Relaxed structures: amorphous Ti50Y50 oxide

A learned potential made each cell by melting and quenching, and DFT then relaxed it at 0 K.

A cell of the glass, with its volume free (O63Ti18Y18), relaxed in r2SCAN+rVV10:
99
Lattice="10.7305 0 0 0 10.7305 0 0 0 10.7305" pbc="T T T"
Ti 8.28 1.725 0.064
Ti 4.501 2.512 0.33
Y 6.642 5.397 0.527
Y 2.132 5.567 0.549
O 6.398 1.537 0.775
O 4.313 6.446 0.804
O 3.93 0.594 0.896
O 8.789 5.989 0.944
O 0.779 7.338 1.078
O 0.472 4.17 1.281
O 7.434 9.514 1.263
O 1.024 1.613 1.474
Ti 5.677 10.349 1.489
O 0.01 9.826 1.588
O 8.674 1.349 1.9
Y 9.339 7.973 1.98
Y 2.161 9.046 2.002
O 4.526 8.989 1.992
O 4.737 3.037 2.074
O 7.289 3.83 2.173
O 6.514 7.059 2.263
Ti 10.241 0.712 2.482
Y 9.329 4.524 2.496
Ti 4.608 7.156 2.527
Ti 1.245 3.053 2.589
Ti 6.464 2.305 2.699
O 2.523 4.637 2.654
O 5.905 0.45 3.081
O 2.837 7.363 3.137
O 10.506 2.449 3.494
O 4.917 5.514 3.612
O 8.651 6.39 3.599
Ti 3.906 3.976 3.721
O 1.644 10.274 3.779
O 2.545 2.4 3.88
O 9.635 10.569 3.982
Ti 6.993 7.303 4.078
O 0.093 4.821 4.189
O 7.837 8.866 4.17
O 5.451 2.958 4.322
O 7.458 1.635 4.537
O 5.201 7.881 4.538
Y 1.719 6.198 4.616
Ti 2.302 0.818 4.8
O 0.118 7.691 4.912
Ti 7.921 10.624 4.898
O 4.08 0.502 5.156
Ti 5.638 1.458 5.362
O 3.274 4.527 5.399
O 0.709 1.228 5.736
Y 9.389 6.17 5.701
Y 0.102 9.656 5.68
O 7.103 6.405 5.784
Y 0.16 3.334 5.888
Y 4.807 6.048 5.872
O 6.302 10.46 6.046
Y 4.155 9.15 6.164
O 8.942 4.058 6.34
O 8.88 0.063 6.434
O 2.844 7.176 6.473
O 2.18 10.291 6.467
O 0.72 5.407 6.667
O 5.653 2.224 7.013
O 2.309 2.504 7.482
O 5.752 4.961 7.514
O 5.458 7.674 7.498
Ti 1.427 0.954 7.599
Y 7.453 3.529 7.742
O 8.722 7.096 7.693
Ti 1.712 6.274 7.942
Ti 6.996 6.581 7.887
O 10.475 1.998 8.025
O 0.021 10.117 7.982
Y 6.022 0.287 8.283
Ti 9.281 0.481 8.261
O 4.047 9.828 8.298
Y 4.047 3.661 8.377
O 0.764 7.539 8.722
O 7.862 9.865 8.75
O 7.726 1.666 8.861
O 3.27 5.868 8.937
O 7.759 5.208 9.102
O 4.438 1.536 9.299
O 0.811 4.954 9.401
O 1.763 0.655 9.5
Y 4.396 7.809 9.516
Y 9.701 6.183 9.656
O 6.578 7.288 9.827
Ti 3.456 10.725 9.914
O 5.508 3.78 10.135
Y 0.419 9.337 10.063
O 9.683 0.595 10.179
Y 0.617 2.746 10.161
Ti 7.448 8.908 10.244
O 5.608 9.78 10.234
O 9.205 8.282 10.446
O 2.686 9.062 10.511
O 9.104 3.243 10.639
O 2.888 3.337 10.563

A cell of the glass, with its volume free (O63Ti18Y18), relaxed in r2SCAN+rVV10:
99
Lattice="10.8101 0 0 0 10.8101 0 0 0 10.8101" pbc="T T T"
O 3.717 7.186 0.174
O 4.952 0.16 0.252
Ti 1.631 3.287 0.286
O 0.664 1.614 0.385
O 7.962 4.398 0.381
O 3.184 2.106 0.563
O 6.94 6.891 0.65
O 1.209 8.312 0.653
O 7.678 9.743 0.718
Ti 4.951 1.876 0.785
O 0.003 4.037 0.768
O 8.255 1.628 0.859
Y 2.314 0.007 0.966
Y 5.395 8.581 0.982
Y 9.769 8.854 1.101
O 2.59 4.655 1.165
O 5.272 4.769 1.257
Y 0.674 6.029 1.458
Ti 6.876 5.422 1.681
O 0.352 10.428 1.779
Ti 7.62 0.188 2.146
Y 9.721 2.814 2.29
Ti 3.857 5.558 2.337
O 3.605 9.543 2.254
O 5.807 1.502 2.418
O 9.727 6.993 2.491
O 4.642 7.248 2.766
O 7.994 4.128 2.949
O 2.201 6.573 2.921
O 6.229 9.855 2.93
O 3.204 1.19 3.041
O 9.06 9.986 3.006
O 7.165 6.382 3.318
O 10.58 4.666 3.367
Ti 4.673 0.047 3.461
O 0.499 1.656 3.489
O 8.196 1.409 3.553
Ti 8.958 5.703 3.588
Ti 2.844 8.21 3.562
Ti 0.043 10.499 3.558
O 4.428 4.605 3.692
O 1.353 9.195 3.871
Y 6.54 2.796 4.24
Ti 2.118 2.002 4.293
Y 5.978 7.894 4.456
O 4.175 9.424 4.659
O 5.135 0.903 5.071
O 2.4 3.617 5.105
O 3.024 7.137 5.233
O 7.759 8.681 5.196
O 10.373 10.797 5.333
Y 0.676 5.172 5.398
O 9.137 5.58 5.409
Y 8.252 10.796 5.449
O 2.271 0.983 5.753
O 6.006 3.927 5.934
Y 4.188 5.065 5.884
O 7.688 1.983 6.246
O 0.359 7.438 6.194
O 5.526 6.87 6.339
Ti 3.85 10.498 6.31
O 0.154 3.46 6.584
Y 8.907 7.56 6.561
O 2.477 9.38 6.723
Ti 2.143 7.447 6.837
Y 8.926 3.62 7.09
O 2.107 5.586 7.158
Y 0.438 10.071 7.183
O 5.052 9.523 7.297
O 9.074 9.708 7.35
Y 2.071 2.683 7.407
Y 5.799 2.517 7.641
O 4.01 3.794 7.75
O 3.962 0.941 7.832
Ti 5.433 7.559 8.04
O 9.537 5.728 8.099
O 7.427 7.717 8.208
O 3.458 7.405 8.342
O 0.809 1.025 8.378
O 7.363 3.875 8.641
O 0.902 8.196 8.561
O 6.447 0.549 8.78
O 5.553 6.027 8.996
O 9.194 2.278 9.138
Ti 0.009 6.666 9.076
Ti 4.813 10.509 9.069
Y 7.828 9.721 9.186
O 1.89 3.594 9.4
Y 3.494 5.295 9.393
Y 7.704 5.953 9.529
O 5.655 8.896 9.598
Ti 10.468 1.11 9.761
O 3.005 9.83 9.881
O 1.437 6.119 10.02
O 9.889 10.247 9.976
Ti 2.392 8.081 10.104
O 5.859 2.649 10.249
Ti 7.732 2.854 10.258
O 9.656 7.126 10.363

A cell of the glass, with its volume free (O63Ti18Y18), relaxed in r2SCAN+rVV10:
99
Lattice="10.7866 0 0 0 10.7866 0 0 0 10.7866" pbc="T T T"
O 2.054 2.363 0.103
Y 8.032 7.289 0.51
O 3.998 9.731 0.472
O 6.508 10.404 0.612
O 8.473 2.437 0.873
Y 1.009 8.423 0.871
O 2.694 6.539 1.012
O 5.912 7.672 0.956
Y 10.411 1.093 1.091
O 4.791 2.603 1.109
Y 3.283 0.918 1.331
Ti 1.187 5.047 1.379
Ti 5.333 9.292 1.588
O 1.433 10.681 1.61
Y 6.741 1.451 1.755
O 10.534 3.95 1.86
Ti 8.528 3.867 1.977
O 8.461 5.76 2.043
O 4.72 5.526 2.161
O 0.444 6.452 2.152
O 6.708 3.92 2.329
O 2.453 4.248 2.556
O 4.958 0.058 2.736
O 7.671 8.427 2.68
O 10.385 8.991 2.726
Ti 4.806 3.762 2.805
Ti 3.232 6.977 2.793
O 2.233 8.443 2.793
O 8.792 0.502 2.865
O 4.713 8.098 3.2
Y 6.409 6.49 3.346
O 0.651 1.704 3.445
O 3.524 2.175 3.392
Ti 8.895 9.486 3.494
O 6.1 2.14 3.777
O 8.891 3.205 3.77
Y 9.951 5.587 3.797
Y 1.398 10.187 3.803
Ti 1.832 3.061 3.886
Ti 4.845 0.955 4.376
Ti 9.63 1.566 4.54
O 5.106 4.447 4.527
O 2.765 6.357 4.52
O 0.712 4.323 4.758
O 7.944 5.602 4.818
O 10.323 10.535 4.96
O 3.295 0.06 5.062
Y 7.071 3.521 5.24
O 5.976 10.512 5.242
O 10.568 6.925 5.325
O 8.322 8.935 5.317
O 5.672 7.013 5.415
O 8.193 1.228 5.633
Y 4.529 8.817 5.641
O 2.467 2.872 5.69
Ti 1.511 6.978 5.715
O 1.555 8.855 5.677
O 10.52 2.323 5.998
O 5.178 2.214 6.367
Ti 7.481 10.205 6.376
Y 4.232 5.382 6.494
Y 7.662 7.012 6.492
Ti 1.012 3.718 6.575
Ti 0.08 9.692 6.648
O 3.273 7.33 6.895
O 1.542 5.507 6.986
Y 3.045 1.044 7.123
O 6.496 8.924 7.211
O 6.277 5.319 7.255
O 1.006 0.164 7.432
O 7.729 3.157 7.441
O 9.228 10.256 7.58
O 3.826 9.818 7.722
Y 9.372 1.729 7.791
O 10.558 8.186 7.768
Ti 6.115 2.057 7.947
O 7.116 0.567 8.102
O 10.623 3.833 8.075
O 2.164 2.834 8.216
O 8.706 5.843 8.153
Ti 3.19 8.263 8.479
Ti 7.258 4.77 8.649
Y 0.072 6.165 8.703
O 4.592 1.26 8.86
O 4.002 5.042 8.896
O 4.737 7.882 9.275
Ti 9.569 9.069 9.27
Y 5.81 9.85 9.269
O 6.166 3.267 9.354
O 1.799 7.935 9.536
Ti 0.899 3.084 9.574
O 7.841 8.779 9.58
O 10.356 1.899 9.794
Y 3.981 3.133 9.82
O 6.897 5.687 10.209
O 0.943 4.838 10.297
O 10.033 7.478 10.337
Y 4.698 6.213 10.638
O 10.252 10.069 10.591

A cell of the glass, with its volume free (O63Ti18Y18), relaxed in r2SCAN+rVV10:
99
Lattice="10.6279 0 0 0 10.6279 0 0 0 10.6279" pbc="T T T"
O 4.942 8.841 0.029
O 7.102 4.695 0.064
O 4.082 5.395 0.137
Y 4.986 3.48 0.203
Ti 4.204 10.567 0.151
O 3.414 1.815 0.523
O 2.439 7.516 0.541
O 1.077 4.833 0.728
O 0.963 0.767 0.789
O 5.758 0.476 1.104
O 9.275 3.248 1.079
O 7.819 8.969 1.212
O 8.949 5.962 1.481
O 0.109 8.989 1.481
O 6.076 6.827 1.599
O 8.933 0.6 1.68
O 3.075 10.09 1.693
Ti 7.997 4.26 1.792
Ti 2.502 1.226 2.031
O 1.262 2.731 2.168
O 5.87 4.014 2.182
Y 5.859 8.963 2.318
Ti 9.169 9.53 2.349
Ti 1.176 4.606 2.507
Y 2.272 8.077 2.763
O 0.717 6.461 2.864
Ti 5.793 5.731 3.046
O 3.879 1.783 3.149
O 3.929 6.338 3.132
Y 6.059 1.701 3.168
Y 9.898 1.987 3.166
O 7.878 2.878 3.198
Ti 9.516 6.346 3.236
O 10.263 4.315 3.532
O 7.683 5.384 3.502
O 8.76 8.005 3.591
O 6.79 10.365 3.701
O 4.086 9.015 3.913
O 2.386 4.286 3.978
O 9.621 10.448 4.04
O 1.428 0.95 4.103
O 6.221 7.455 4.213
O 1.139 8.79 4.613
O 5.335 4.798 4.818
Ti 3.594 5.587 4.795
Y 2.963 2.354 5
Ti 0.544 10.3 5.143
O 9.467 6.229 5.168
O 2.076 6.575 5.17
Y 7.706 3.888 5.317
Ti 7.812 7.41 5.338
O 9.157 2.101 5.396
Ti 4.999 8.544 5.365
O 6.315 1.994 5.466
Y 7.851 0.257 5.587
Y 0.696 4.918 5.598
O 4.335 6.981 6.093
O 6.739 8.882 6.155
O 1.295 2.906 6.32
O 7.291 6.048 6.43
O 3.263 4.479 6.482
O 9.836 10.442 6.731
O 9.483 4.276 6.837
Y 2.21 7.907 6.836
O 1.696 10.188 6.813
O 3.667 1.677 6.946
O 8.982 7.96 6.922
O 4.159 9.388 6.907
Y 10.241 2.006 7.306
Ti 9.29 6.048 7.36
O 0.497 6.349 7.404
Y 5.211 5.469 7.517
Y 5.773 1.951 7.708
O 6.938 3.876 7.711
O 7.291 0.372 7.855
Ti 2.644 3.323 7.884
Ti 2.86 0.294 7.998
Ti 9.484 9.24 8.236
Y 5.941 9.148 8.306
O 1.724 1.699 8.622
O 4.354 3.586 8.671
O 3.055 6.869 8.654
O 1.461 4.214 8.879
O 4.7 0.373 9.002
O 5.788 6.974 9.025
O 8.922 5.722 9.121
O 0.241 8.369 9.098
O 9.389 2.693 9.181
Ti 7.937 3.782 9.273
O 7.971 8.893 9.277
O 9.977 0.037 9.525
O 2.467 9.977 9.627
Y 1.099 6.285 9.702
O 6.773 2.35 9.838
Ti 4.011 7.064 10.253
Y 7.876 0.449 10.402
Y 0.604 2.802 10.522
Ti 0.764 9.841 10.505
Y 7.578 6.993 10.58

A cell of the glass, with its volume free (O63Ti18Y18), relaxed in r2SCAN+rVV10:
99
Lattice="10.8308 0 0 0 10.8308 0 0 0 10.8308" pbc="T T T"
Ti 8.096 1.965 0.111
O 7.675 6.116 0.098
O 2.977 0.841 0.31
O 5.924 10.495 0.346
O 10.531 7.415 0.364
Ti 3.579 5.833 0.573
O 5.13 6.843 0.66
O 7.964 9.018 0.72
Y 4.449 2.849 0.877
Y 9.519 5.355 0.888
O 6.646 2.623 0.977
O 2.475 4.05 0.975
O 1.232 9.823 1.108
O 8.802 0.782 1.258
Ti 7.279 7.469 1.424
O 0.547 2.413 1.683
Y 10.047 9.198 1.927
O 5.298 4.395 2.349
O 3.026 6.275 2.315
Y 2.199 0.677 2.432
O 8.687 3.921 2.418
O 0.393 5.45 2.445
O 8.703 6.927 2.441
Y 6.661 10.602 2.445
Ti 1.322 3.811 2.545
O 4.579 0.905 2.651
O 6.191 8.189 2.684
Ti 6.928 3.561 2.929
O 0.256 0.088 3.238
Y 9.581 1.688 3.239
O 2.694 2.946 3.436
O 0.529 8.182 3.438
O 7.315 1.893 3.503
Y 4.976 6.51 3.48
Ti 1.689 6.817 3.504
O 8.597 10.135 3.538
O 10.818 3.407 4.087
Y 9.468 5.374 4.126
O 7.177 4.892 4.336
O 2.812 10.724 4.412
Ti 4.528 0.593 4.544
O 3.113 7.52 4.526
O 5.921 10.269 4.59
O 1.238 5.674 4.846
O 4.958 2.455 4.851
Y 0.798 9.818 5.021
Ti 3.497 3.414 5.112
O 4.107 5.096 5.125
Ti 8.195 10.023 5.349
O 10.038 1.394 5.582
O 9.828 6.999 5.662
O 5.318 7.152 5.685
O 7.476 8.504 5.92
O 1.969 2.635 5.996
Ti 0.121 2.892 5.973
O 10.132 4.59 6.295
Ti 3.571 6.803 6.262
O 9.76 9.675 6.276
Y 6.273 4.957 6.364
Ti 0.424 6.297 6.457
O 1.413 7.976 6.474
O 4.474 0.498 6.554
O 7.587 0.329 6.656
Y 5.587 9.273 6.722
O 1.398 10.634 7.065
O 4.301 3.318 7.182
O 2.307 5.58 7.316
O 7.429 3.381 7.412
O 3.748 8.3 7.429
Y 8.754 7.878 7.575
Y 2.81 1.463 7.676
Y 6.183 1.686 7.673
Y 9.701 0.55 7.815
O 4.768 5.838 7.776
O 7.65 5.952 7.845
Ti 2.099 9.101 7.789
O 10.608 2.626 7.893
O 10.503 6.616 8.209
Y 9.167 4.384 8.303
Ti 3.484 4.531 8.36
O 5.777 10.442 8.675
O 6.809 8.29 8.885
O 2.399 3.174 8.987
O 9.002 9.607 9.007
O 3.106 10.336 9.021
O 1.115 8.772 9.283
O 7.82 1.034 9.378
Y 6.068 6.306 9.493
O 4.848 1.866 9.557
O 0.437 0.749 9.706
Ti 7.372 9.806 9.775
Ti 0.674 6.842 9.862
Ti 4.627 0.166 10.027
O 4.467 4.645 10.117
O 0.173 5.048 10.074
O 2.51 6.603 10.205
Y 0.739 2.913 10.286
Ti 1.619 10.415 10.326
O 9.208 3.324 10.413

A cell of the glass, with its volume free (O63Ti18Y18), relaxed in r2SCAN+rVV10:
99
Lattice="10.72 0 0 0 10.72 0 0 0 10.72" pbc="T T T"
Y 1.255 0.818 0.099
Y 4.233 9.42 0.069
Y 7.675 3.401 0.332
O 0.363 7.406 0.285
Ti 2.198 3.777 0.752
Y 4.245 6.245 0.831
Y 10.168 5.474 0.901
O 5.887 7.835 0.943
O 8.487 1.282 0.962
O 3.443 0.622 1.062
O 6.36 5.201 1.147
Ti 6.866 0.663 1.416
Y 9.862 8.825 1.373
O 0.911 2.812 1.489
O 2.096 5.527 1.516
O 8.391 6.901 1.46
O 6.044 2.276 1.57
O 3.703 3.288 1.796
O 3.146 8.054 1.875
O 0.291 0.096 1.993
O 9.052 3.942 2.067
Ti 6.781 6.831 2.396
Ti 1.734 7.031 2.578
Y 9.861 1.948 2.665
O 5.819 10.37 2.748
Y 5.509 4.191 3.027
O 4.913 6.304 2.955
O 10.569 6.407 2.974
O 0.767 8.634 2.99
Y 4.153 1.197 3.121
O 8.908 8.992 3.359
O 8.021 0.751 3.45
Ti 1.159 10.335 3.785
O 7.237 5.557 3.865
O 6.466 8.072 3.891
O 2.961 10.217 3.861
Y 4.194 8.183 3.992
Ti 7.306 9.769 3.959
Y 9.374 4.979 4.188
O 2.508 6.764 4.181
O 6.047 2.464 4.334
O 0.649 1.334 4.372
Ti 10.263 8.075 4.523
O 9.019 2.838 4.687
O 4.023 4.162 4.811
O 0.534 3.96 4.884
Ti 7.737 1.534 5.253
O 0.402 9.485 5.262
O 0.28 6.628 5.548
O 8.809 7.746 5.615
O 6.944 10.458 5.567
O 3.946 1.484 5.707
Ti 0.052 2.448 5.789
Y 2.144 5.201 5.825
Y 6.856 6.659 5.842
Ti 5.108 3.173 5.89
O 4.91 7.659 6.137
O 9.343 1.084 6.317
O 8.685 5.289 6.406
O 6.735 2.13 6.732
O 6.012 4.671 6.668
O 1.625 3.041 7.043
Ti 9.879 6.567 7.043
O 1.56 0.529 7.263
Ti 3.094 1.639 7.277
O 9.903 3.054 7.515
O 4.075 3.279 7.529
O 2.667 8.457 7.528
O 3.291 5.855 7.699
O 0.431 5.395 7.782
Y 7.759 3.865 7.88
Ti 4.367 7.723 7.93
O 8.319 10.24 7.939
O 0.137 8.129 8.067
Ti 1.437 9.655 8.124
Y 6.308 0.303 8.169
O 8.433 7.332 8.176
Ti 9.475 1.179 8.302
Ti 4.673 4.793 8.51
O 4.191 0.919 8.561
Ti 0.697 3.518 8.684
O 5.727 6.348 8.65
O 5.35 9.068 8.662
Ti 9.215 8.971 8.776
O 7.995 1.862 9.022
Y 1.614 6.763 9.25
O 10.49 10.42 9.198
O 6.059 3.582 9.384
O 10.562 2.176 9.618
O 2.197 9.812 9.756
O 2.321 2.556 9.893
O 8.622 4.971 9.889
O 3.584 7.478 9.861
O 3.789 4.597 10.124
O 0.959 4.719 10.116
Y 7.332 6.885 10.109
Y 4.504 2.222 10.429
O 8.441 8.875 10.39
O 6.013 0.299 10.551
